Relaxed structures: In0.0625Al0.25Ga0.6875As0.125P0.875/GaAs0.25P0.75 on GaAs(001)

Each layer is strained to the substrate's lattice, and an alloy is one quasirandom cell.

Bulk In0.0625Al0.25Ga0.6875As0.125P0.875, strained in its (001) plane (4 Al, 2 As, 11 Ga, 1 In and 14 P atoms), relaxed in r2SCAN+rVV10:
32
Lattice="7.9917 0 0 0 7.9917 0 0 0 10.7011" pbc="T T T"
Ga 4.001 0.006 0.675
Al 7.988 0.001 0.676
Al 0.002 3.996 0.664
Ga 3.994 3.989 0.66
P 2.008 0.007 1.993
P 5.985 0.008 1.988
P 2.019 3.993 1.969
P 5.972 3.991 1.966
Ga 2.021 2.015 3.316
Ga 5.97 2.006 3.306
Ga 2.061 5.983 3.286
Ga 5.933 5.991 3.273
P 7.983 2.083 4.582
As 7.986 5.91 4.589
P 4.003 1.991 4.673
P 4.004 6.001 4.671
Ga 3.998 0 6.027
Ga 4.039 3.995 5.986
Al 7.942 3.953 6.013
In 7.988 0.041 6.055
P 2.099 0.003 7.447
As 2.003 3.988 7.363
P 5.984 3.988 7.375
P 5.889 0.004 7.453
Al 5.971 2.007 8.732
Ga 5.976 5.982 8.723
Ga 2.028 1.97 8.764
Ga 2.018 6.018 8.755
P 7.988 1.991 10.047
P 7.986 6.001 10.05
P 4.004 2.003 10.069
P 4.002 5.988 10.071

A superlattice of the two layers (6 Al, 9 As, 41 Ga, 1 In and 39 P atoms), relaxed in r2SCAN:
96
Lattice="7.9917 0 0 0 7.9917 0 0 0 32.0773" pbc="T T T"
Ga 3.991 0.014 0.638
Ga 4.005 3.986 0.628
Al 7.98 4.037 0.717
Al 0.004 7.953 0.701
P 2.021 0.007 1.997
P 5.97 0.006 1.978
P 2.037 3.997 1.969
P 5.952 3.996 1.983
Ga 2.025 2.018 3.319
Ga 5.964 2.002 3.308
Ga 2.078 5.984 3.293
Ga 5.914 5.997 3.281
P 7.983 2.082 4.583
As 7.985 5.911 4.582
P 4.003 1.989 4.683
P 4.003 6.004 4.695
Ga 3.998 0.003 6.043
Ga 4.04 3.993 5.999
Al 7.941 3.954 6.013
In 7.989 0.038 6.06
As 2.001 3.988 7.37
P 5.986 3.986 7.382
P 2.099 0.004 7.461
P 5.89 0.005 7.467
Al 5.971 2.01 8.745
Ga 5.975 5.979 8.736
Ga 2.031 1.972 8.775
Ga 2.022 6.017 8.767
P 4.005 2.008 10.09
P 7.989 1.99 10.053
P 4.003 5.981 10.094
P 7.988 6 10.057
Ga 4.005 0.006 11.392
Al 7.986 0 11.381
Al 0.007 3.994 11.366
Ga 3.992 3.988 11.404
P 2.002 0.005 12.695
P 5.994 0.006 12.706
P 1.995 3.99 12.705
P 6 3.988 12.684
Ga 2 1.996 14.039
Ga 5.994 2.009 14.028
Ga 2.039 5.996 14.004
Ga 5.958 5.981 13.989
P 4.007 5.985 15.339
P 4.005 2.006 15.35
P 7.985 2.004 15.359
As 7.986 5.988 15.368
Ga 4.042 7.987 16.642
Ga 7.944 0.049 16.705
Ga 7.99 3.946 16.735
Ga 4 4 16.679
As 2.017 0.004 18.026
P 5.973 0.005 18.032
P 2.017 3.991 18.026
P 5.976 3.99 18.029
Ga 2.057 2.043 19.38
Ga 5.936 2.001 19.351
Ga 2.002 5.949 19.384
Ga 5.988 5.99 19.353
P 4.002 2.005 20.735
As 7.987 2.004 20.708
P 4.001 5.985 20.691
P 7.986 5.986 20.683
Ga 4.003 4.014 22.037
Ga 0 7.935 22.049
Ga 3.995 7.973 22.025
Ga 7.986 4.051 22.058
P 2.002 4.021 23.359
P 5.99 4.02 23.356
P 2.002 7.967 23.357
P 5.989 7.967 23.355
Ga 1.997 1.998 24.635
Ga 5.994 2.004 24.625
Ga 2.003 5.994 24.718
Ga 5.988 5.986 24.705
As 4.002 2.005 26.037
As 7.984 2.006 26.037
P 4.003 5.988 26.032
P 7.983 5.987 26.032
Ga 7.987 4.048 27.417
Ga 3.998 4.054 27.41
Ga 4.04 7.936 27.377
Ga 7.945 7.942 27.38
P 2.002 4.025 28.733
P 5.988 4.022 28.736
As 1.999 7.969 28.733
P 5.989 7.967 28.734
Ga 5.957 2 30.02
Ga 2.032 2.046 30.052
Ga 1.996 5.953 30.126
Ga 5.992 5.994 30.092
P 4.001 2.003 31.376
As 7.983 2.007 31.421
P 4.001 5.993 31.417
P 7.983 5.987 31.441
